Ca2Pd6Sb3 (P-62m)

The starting structure is a guess, made by putting other elements into a known structure and scaling its cell.

The geometry is from r2SCAN (our DFT code, 500 eV cutoff) under symmetry constraints. Single-point runs followed with the hybrid HSE06 (our DFT code). Values from PBEsol (our DFT code) and the machine-learned potential PET-OMat-S follow a separate relaxation.

Computing times, on virtual CPUs of a shared AMD EPYC server
Method | k-points | One run
r2SCAN (our DFT code) | 5×5×8 | 90 s on 1 CPU
r2SCAN (VASP) | 5×5×8 | not given
PBEsol (our DFT code) | 5×5×8 | 53 s on 1 CPU
r2SCAN+rVV10+SOC (our DFT code) | 5×5×8 | 93 s on 2 CPUs
OFR2 (VASP) | 5×5×8 | not given
v2-sregTM (VASP) | 5×5×8 | not given
HSE06 (our DFT code) | 5×5×8 | 71 s on 8 CPUs
PET-OMat-S | n/a | under 1 s on 1 CPU
One run is the wall time to compute the 11-atom cell from scratch, at fixed geometry with those k-points, plus any analysis of its bands, orbitals and charges, which differs between methods.

HSE06 tends to make a metal's bands too wide and its moments too large, so a GGA is often nearer to measurement. The density of states is a broadened average over interpolated bands, and can be 20% or more from the value at the Fermi level itself.

Formation energy (eV/atom): r2SCAN gives −0.685, PBEsol gives −0.624, PET-OMat-S gives −0.612
Volume per atom (Å³): r2SCAN gives 20.97, PBEsol gives 20.30, PET-OMat-S gives 21.44
Bulk modulus (GPa): PBEsol gives 90, PET-OMat-S gives 77
Density of states within 0.4 eV of E_F (states/eV per atom): r2SCAN gives 0.35, HSE06 gives 0.25, PBEsol gives 0.41
Shear modulus (GPa): PBEsol gives 23, PET-OMat-S gives 15
Debye temperature from elasticity (K): PBEsol gives 208, PET-OMat-S gives 171
Highest phonon at Γ (cm⁻¹): PBEsol gives 224, PET-OMat-S gives 204

It has no band gap in r2SCAN. It has none in HSE06 either.

At 0 K, PBEsol finds no imaginary vibration at the zone centre.

The crystal is hexagonal, P-62m (No. 189), with a = 7.675 Å, c = 4.522 Å. Its sites are Ca 2c (1/3, 2/3, 0); Pd 3f (0, 0.7934, 0), 3g (0, 0.2850, 1/2); Sb 3g (0, 0.6225, 1/2).